Relaxed structures from a DFT study of Al(C2H5)3I adsorbed on Al-terminated Al3Ti(110)

They can include metastable forms and reference structures, such as a clean host or a free molecule. Learned potentials proposed many of the starting structures, and made any amorphous part.

A slab (Al67C6H15ITi18), relaxed in rev-vdW-DF2 with the first 48 atoms held:
107
Lattice="10.842 0 0 -2.7105 12.9145 0 0 0 30" pbc="T T F"
Al 1.355 2.152 6
Al 4.066 2.152 6
Al 6.776 2.152 6
Al 9.487 2.152 6
Al -1.355 6.457 6
Al 1.355 6.457 6
Al 4.066 6.457 6
Al 6.776 6.457 6
Al -1.355 10.762 6
Al 1.355 10.762 6
Al 4.066 10.762 6
Al 6.776 10.762 6
Al 0 0 7.355
Ti 2.711 0 7.355
Al 5.421 0 7.355
Ti 8.132 0 7.355
Ti 0 4.305 7.355
Al 2.71 4.305 7.355
Ti 5.421 4.305 7.355
Al 8.132 4.305 7.355
Al 0 8.61 7.355
Ti 2.711 8.61 7.355
Al 5.421 8.61 7.355
Ti 8.131 8.61 7.355
Al 1.355 2.152 8.71
Al 4.066 2.152 8.71
Al 6.776 2.152 8.71
Al 9.487 2.152 8.71
Al -1.355 6.457 8.71
Al 1.355 6.457 8.71
Al 4.066 6.457 8.71
Al 6.776 6.457 8.71
Al -1.355 10.762 8.71
Al 1.355 10.762 8.71
Al 4.066 10.762 8.71
Al 6.776 10.762 8.71
Ti 0 0 10.066
Al 2.711 0 10.066
Ti 5.421 0 10.066
Al 8.132 0 10.066
Al 0 4.305 10.066
Ti 2.71 4.305 10.066
Al 5.421 4.305 10.066
Ti 8.132 4.305 10.066
Ti 0 8.61 10.066
Al 2.711 8.61 10.066
Ti 5.421 8.61 10.066
Al 8.131 8.61 10.066
Al 1.353 2.152 11.411
Al 4.066 2.153 11.413
Al 6.774 2.153 11.411
Al 9.488 2.152 11.41
Al -1.351 6.454 11.365
Al 1.352 6.46 11.382
Al 4.063 6.455 11.406
Al 6.78 6.45 11.405
Al -1.357 10.764 11.411
Al 1.359 10.766 11.412
Al 4.065 10.762 11.414
Al 6.776 10.76 11.412
Ti 2.71 0.004 12.788
Ti 8.131 0.002 12.79
Ti -0.002 4.308 12.764
Ti 5.417 4.31 12.761
Ti 2.706 8.604 12.767
Ti 8.138 8.603 12.76
Al -0.001 0 12.972
Al 5.421 0.004 12.976
Al 2.712 4.315 12.975
Al 8.125 4.323 12.951
Al 0 8.636 12.958
Al 5.424 8.573 13.011
Al -1.334 6.463 14
Al 1.338 6.469 14.011
Al 1.353 2.157 14.067
Al 4.071 2.167 14.069
Al 6.77 2.174 14.067
Al 9.486 2.16 14.067
Al 4.041 6.45 14.13
Al -1.361 10.759 14.07
Al 1.361 10.759 14.07
Al 4.064 10.752 14.07
Al 6.779 10.752 14.069
Al 6.781 6.431 14.159
H 4.114 5.47 16.151
H 4.223 7.316 16.201
H 1.688 6.622 16.355
C 3.877 6.395 16.72
I 7.548 6.29 16.827
C 2.428 6.473 17.178
H 5.867 3.356 17.406
H 4.104 3.396 17.564
H 5.999 9.243 17.55
H 2.123 5.551 17.696
H 4.237 9.283 17.738
H 2.27 7.319 17.867
C 5.044 3.341 18.141
Al 5.146 6.295 18.304
C 5.188 9.257 18.298
H 5.062 2.352 18.628
H 5.264 10.216 18.838
C 5.163 4.501 19.144
C 5.264 8.041 19.236
H 6.08 4.382 19.748
H 6.194 8.082 19.831
H 4.33 4.452 19.87
H 4.446 8.092 19.979

A slab (Al67C6H15ITi18), relaxed in rev-vdW-DF2 with the first 48 atoms held:
107
Lattice="10.842 0 0 -2.7105 12.9145 0 0 0 30" pbc="T T F"
Al 1.355 2.152 6
Al 4.066 2.152 6
Al 6.776 2.152 6
Al 9.487 2.152 6
Al -1.355 6.457 6
Al 1.355 6.457 6
Al 4.066 6.457 6
Al 6.776 6.457 6
Al -1.355 10.762 6
Al 1.355 10.762 6
Al 4.066 10.762 6
Al 6.776 10.762 6
Al 0 0 7.355
Ti 2.711 0 7.355
Al 5.421 0 7.355
Ti 8.132 0 7.355
Ti 0 4.305 7.355
Al 2.71 4.305 7.355
Ti 5.421 4.305 7.355
Al 8.132 4.305 7.355
Al 0 8.61 7.355
Ti 2.711 8.61 7.355
Al 5.421 8.61 7.355
Ti 8.131 8.61 7.355
Al 1.355 2.152 8.71
Al 4.066 2.152 8.71
Al 6.776 2.152 8.71
Al 9.487 2.152 8.71
Al -1.355 6.457 8.71
Al 1.355 6.457 8.71
Al 4.066 6.457 8.71
Al 6.776 6.457 8.71
Al -1.355 10.762 8.71
Al 1.355 10.762 8.71
Al 4.066 10.762 8.71
Al 6.776 10.762 8.71
Ti 0 0 10.066
Al 2.711 0 10.066
Ti 5.421 0 10.066
Al 8.132 0 10.066
Al 0 4.305 10.066
Ti 2.71 4.305 10.066
Al 5.421 4.305 10.066
Ti 8.132 4.305 10.066
Ti 0 8.61 10.066
Al 2.711 8.61 10.066
Ti 5.421 8.61 10.066
Al 8.131 8.61 10.066
Al 6.77 2.147 11.411
Al 1.353 2.154 11.415
Al 4.061 2.15 11.413
Al 9.483 2.154 11.412
Al -1.355 6.457 11.373
Al 4.074 6.457 11.37
Al 6.782 6.455 11.406
Al -1.355 10.76 11.383
Al 1.359 10.758 11.412
Al 4.072 10.761 11.395
Al 6.783 10.765 11.412
Al 1.356 6.464 11.453
Ti 2.74 8.619 12.743
Ti -0.012 4.316 12.784
Ti 5.42 4.299 12.775
Ti 8.139 8.607 12.769
Ti -0.003 12.898 12.779
Ti 5.421 12.913 12.783
Al 5.44 8.618 12.948
Al -0.003 0.01 12.964
Al 2.696 4.34 13.019
Al 8.122 4.282 12.951
Al 0.024 8.595 12.959
Al 2.704 12.887 12.997
Al 9.459 6.43 13.997
Al 4.099 6.471 13.988
Al 4.082 10.741 14.04
Al -1.366 10.769 14.026
Al 4.056 2.138 14.064
Al 6.772 2.148 14.067
Al 1.354 2.156 14.069
Al 9.489 2.156 14.07
Al 6.779 6.457 14.057
Al 6.781 10.758 14.069
Al 1.369 10.718 14.159
Al 1.359 6.507 14.264
C 1.342 6.881 16.332
H 2.213 7.559 16.276
H 0.36 7.385 16.36
H 0.688 4.878 16.851
H 2.449 5.087 16.86
I 1.068 10.676 17.04
C 1.497 5.576 17.12
H 4.317 7.278 17.168
H 4.252 9.051 17.154
H -1.701 8.502 17.486
H 9.373 6.745 17.586
C 4.334 8.172 17.816
Al 1.371 8.213 18.147
H 1.48 5.673 18.223
C -1.558 7.665 18.19
H 5.336 8.207 18.275
H 8.35 7.57 18.769
C 3.209 8.138 18.863
C -0.332 7.877 19.09
H 3.312 7.239 19.497
H 3.317 8.996 19.552
H -0.208 7.015 19.77
H -0.502 8.747 19.75

A slab (Al67C6H15ITi18), relaxed in rev-vdW-DF2 with the first 48 atoms held:
107
Lattice="10.842 0 0 -2.7105 12.9145 0 0 0 30" pbc="T T F"
Al 1.355 2.152 6
Al 4.066 2.152 6
Al 6.776 2.152 6
Al 9.487 2.152 6
Al -1.355 6.457 6
Al 1.355 6.457 6
Al 4.066 6.457 6
Al 6.776 6.457 6
Al -1.355 10.762 6
Al 1.355 10.762 6
Al 4.066 10.762 6
Al 6.776 10.762 6
Al 0 0 7.355
Ti 2.711 0 7.355
Al 5.421 0 7.355
Ti 8.132 0 7.355
Ti 0 4.305 7.355
Al 2.71 4.305 7.355
Ti 5.421 4.305 7.355
Al 8.132 4.305 7.355
Al 0 8.61 7.355
Ti 2.711 8.61 7.355
Al 5.421 8.61 7.355
Ti 8.131 8.61 7.355
Al 1.355 2.152 8.71
Al 4.066 2.152 8.71
Al 6.776 2.152 8.71
Al 9.487 2.152 8.71
Al -1.355 6.457 8.71
Al 1.355 6.457 8.71
Al 4.066 6.457 8.71
Al 6.776 6.457 8.71
Al -1.355 10.762 8.71
Al 1.355 10.762 8.71
Al 4.066 10.762 8.71
Al 6.776 10.762 8.71
Ti 0 0 10.066
Al 2.711 0 10.066
Ti 5.421 0 10.066
Al 8.132 0 10.066
Al 0 4.305 10.066
Ti 2.71 4.305 10.066
Al 5.421 4.305 10.066
Ti 8.132 4.305 10.066
Ti 0 8.61 10.066
Al 2.711 8.61 10.066
Ti 5.421 8.61 10.066
Al 8.131 8.61 10.066
Al 1.355 2.155 11.409
Al 4.067 2.154 11.411
Al 6.776 2.154 11.412
Al 9.487 2.154 11.41
Al 1.354 6.448 11.39
Al 4.066 6.449 11.39
Al -1.356 6.457 11.412
Al 6.776 6.458 11.411
Al -1.36 10.766 11.405
Al 1.351 10.758 11.392
Al 4.068 10.759 11.409
Al 6.778 10.768 11.406
Ti 2.706 8.605 12.744
Ti 2.709 0.01 12.785
Ti 8.133 -0.001 12.789
Ti -0.005 4.31 12.773
Ti 5.426 4.312 12.77
Ti 8.131 8.617 12.774
Al 2.71 4.344 12.941
Al 0 0.013 12.967
Al 5.422 0.013 12.995
Al 8.132 4.306 12.963
Al 0.001 8.618 12.976
Al 5.413 8.627 12.976
Al 1.351 10.767 14.043
Al 1.355 2.173 14.063
Al 4.066 2.179 14.066
Al 6.774 2.167 14.067
Al 9.488 2.161 14.065
Al 1.334 6.463 14.104
Al 4.088 6.463 14.103
Al 6.786 6.458 14.063
Al 9.478 6.459 14.066
Al -1.359 10.771 14.058
Al 4.062 10.761 14.094
Al 6.783 10.771 14.058
H 3.939 9.329 15.899
H 0.989 9.332 16.085
I 2.749 6.155 16.688
H 6.301 9.938 16.753
C 4.108 9.699 16.937
H 3.892 10.788 16.937
H -1.329 8.991 16.989
C 0.838 9.37 17.188
H -0.361 7.538 17.308
H 5.777 8.341 17.314
C 5.544 9.417 17.373
H 0.716 10.447 17.424
C -0.449 8.613 17.54
Al 2.602 8.802 17.92
H 5.718 9.731 18.414
H -0.681 8.691 18.613
C 2.901 8.247 19.797
H 1.638 6.453 19.902
H 3.872 7.722 19.859
C 1.8 7.396 20.449
H 3.046 9.176 20.382
H 0.835 7.924 20.464
H 2.038 7.127 21.491

A slab (Al67C6H15ITi18), relaxed in rev-vdW-DF2 with the first 48 atoms held:
107
Lattice="10.842 0 0 -2.7105 12.9145 0 0 0 30" pbc="T T F"
Al 1.355 2.152 6
Al 4.066 2.152 6
Al 6.776 2.152 6
Al 9.487 2.152 6
Al -1.355 6.457 6
Al 1.355 6.457 6
Al 4.066 6.457 6
Al 6.776 6.457 6
Al -1.355 10.762 6
Al 1.355 10.762 6
Al 4.066 10.762 6
Al 6.776 10.762 6
Al 0 0 7.355
Ti 2.711 0 7.355
Al 5.421 0 7.355
Ti 8.132 0 7.355
Ti 0 4.305 7.355
Al 2.71 4.305 7.355
Ti 5.421 4.305 7.355
Al 8.132 4.305 7.355
Al 0 8.61 7.355
Ti 2.711 8.61 7.355
Al 5.421 8.61 7.355
Ti 8.131 8.61 7.355
Al 1.355 2.152 8.71
Al 4.066 2.152 8.71
Al 6.776 2.152 8.71
Al 9.487 2.152 8.71
Al -1.355 6.457 8.71
Al 1.355 6.457 8.71
Al 4.066 6.457 8.71
Al 6.776 6.457 8.71
Al -1.355 10.762 8.71
Al 1.355 10.762 8.71
Al 4.066 10.762 8.71
Al 6.776 10.762 8.71
Ti 0 0 10.066
Al 2.711 0 10.066
Ti 5.421 0 10.066
Al 8.132 0 10.066
Al 0 4.305 10.066
Ti 2.71 4.305 10.066
Al 5.421 4.305 10.066
Ti 8.132 4.305 10.066
Ti 0 8.61 10.066
Al 2.711 8.61 10.066
Ti 5.421 8.61 10.066
Al 8.131 8.61 10.066
Al 4.066 2.147 11.417
Al 1.35 2.152 11.391
Al 6.776 2.153 11.394
Al 9.482 2.155 11.408
Al -1.352 6.46 11.41
Al 1.358 6.46 11.414
Al 4.068 6.457 11.414
Al 6.78 6.455 11.412
Al -1.359 10.762 11.382
Al 1.354 10.763 11.425
Al 4.069 10.764 11.385
Al 6.774 10.762 11.409
Ti -0.018 12.91 12.748
Ti 8.128 0.004 12.772
Ti 0.001 4.31 12.782
Ti 5.424 4.293 12.789
Ti 2.719 8.622 12.771
Ti 8.134 8.613 12.778
Al 10.833 0.007 12.951
Al 2.713 4.306 12.998
Al 8.136 4.314 12.964
Al 0.011 8.641 12.985
Al 5.427 8.601 12.964
Al 2.692 12.906 12.975
Al 1.348 2.145 14.032
Al 6.789 2.163 14.037
Al -1.375 10.78 14.021
Al 4.082 10.755 14.029
Al 4.06 2.144 14.131
Al 9.489 2.151 14.065
Al -1.352 6.464 14.065
Al 1.363 6.479 14.07
Al 4.066 6.465 14.07
Al 6.776 6.456 14.07
Al 6.774 10.768 14.064
Al 1.345 10.779 14.211
H 4.23 0.866 15.854
H 1.242 0.227 16.112
H 3.611 2.389 16.636
H 6.203 2.423 16.666
C 4.207 1.466 16.797
I 1.425 10.648 16.949
H 7.403 11.958 17.14
C 1.178 0.158 17.218
C 5.61 1.751 17.32
H -1.998 10.928 17.286
H 6.186 0.819 17.435
H 0.701 1.108 17.535
C -2.436 11.891 17.6
Al 3.049 0.205 17.892
H 5.571 2.236 18.308
H 8.257 11.828 18.689
C 3.523 0.055 19.809
H 1.906 12.834 19.894
H 0.271 10.875 20.188
H 3.322 1.043 20.267
C 0.085 11.877 20.608
H -1.005 12.027 20.601
H 0.401 11.847 21.663

A slab (Al67C6H15ITi18), relaxed in rev-vdW-DF2 with the first 48 atoms held:
107
Lattice="10.842 0 0 -2.7105 12.9145 0 0 0 30" pbc="T T F"
Al 1.355 2.152 6
Al 4.066 2.152 6
Al 6.776 2.152 6
Al 9.487 2.152 6
Al -1.355 6.457 6
Al 1.355 6.457 6
Al 4.066 6.457 6
Al 6.776 6.457 6
Al -1.355 10.762 6
Al 1.355 10.762 6
Al 4.066 10.762 6
Al 6.776 10.762 6
Al 0 0 7.355
Ti 2.711 0 7.355
Al 5.421 0 7.355
Ti 8.132 0 7.355
Ti 0 4.305 7.355
Al 2.71 4.305 7.355
Ti 5.421 4.305 7.355
Al 8.132 4.305 7.355
Al 0 8.61 7.355
Ti 2.711 8.61 7.355
Al 5.421 8.61 7.355
Ti 8.131 8.61 7.355
Al 1.355 2.152 8.71
Al 4.066 2.152 8.71
Al 6.776 2.152 8.71
Al 9.487 2.152 8.71
Al -1.355 6.457 8.71
Al 1.355 6.457 8.71
Al 4.066 6.457 8.71
Al 6.776 6.457 8.71
Al -1.355 10.762 8.71
Al 1.355 10.762 8.71
Al 4.066 10.762 8.71
Al 6.776 10.762 8.71
Ti 0 0 10.066
Al 2.711 0 10.066
Ti 5.421 0 10.066
Al 8.132 0 10.066
Al 0 4.305 10.066
Ti 2.71 4.305 10.066
Al 5.421 4.305 10.066
Ti 8.132 4.305 10.066
Ti 0 8.61 10.066
Al 2.711 8.61 10.066
Ti 5.421 8.61 10.066
Al 8.131 8.61 10.066
Al 1.356 2.155 11.409
Al 4.068 2.154 11.411
Al 6.776 2.154 11.412
Al 9.488 2.154 11.41
Al 1.354 6.448 11.39
Al 4.066 6.449 11.391
Al -1.355 6.457 11.412
Al 6.777 6.458 11.41
Al -1.359 10.767 11.405
Al 1.352 10.758 11.396
Al 4.069 10.759 11.408
Al 6.779 10.767 11.405
Ti 2.707 8.605 12.745
Ti 2.711 0.011 12.786
Ti 8.134 -0.001 12.789
Ti -0.003 4.31 12.773
Ti 5.427 4.312 12.77
Ti 8.133 8.617 12.774
Al 2.712 4.344 12.941
Al 0.002 0.013 12.966
Al 5.423 0.013 12.995
Al 8.133 4.306 12.963
Al 0.003 8.62 12.976
Al 5.415 8.625 12.974
Al 1.354 10.766 14.05
Al 1.356 2.173 14.063
Al 4.067 2.179 14.066
Al 6.776 2.167 14.067
Al 9.489 2.161 14.065
Al 1.336 6.463 14.101
Al 4.09 6.463 14.106
Al 6.788 6.458 14.062
Al 9.48 6.459 14.067
Al -1.357 10.771 14.059
Al 4.065 10.761 14.089
Al 6.785 10.771 14.057
H 4.016 9.333 15.909
H 1.089 9.342 16.087
I 2.784 6.151 16.686
H 6.395 9.854 16.747
H -1.244 9.036 16.986
C 4.198 9.671 16.956
H 4.011 10.765 16.978
C 0.929 9.392 17.189
H -0.291 7.575 17.313
H 5.836 8.266 17.299
C 5.632 9.347 17.371
H 0.823 10.472 17.417
C -0.367 8.653 17.54
Al 2.679 8.796 17.931
H 5.826 9.646 18.413
H -0.601 8.738 18.612
C 2.96 8.228 19.806
H 1.726 6.413 19.891
H 3.938 7.717 19.873
C 1.867 7.356 20.444
H 3.086 9.155 20.4
H 0.892 7.868 20.452
H 2.099 7.085 21.487
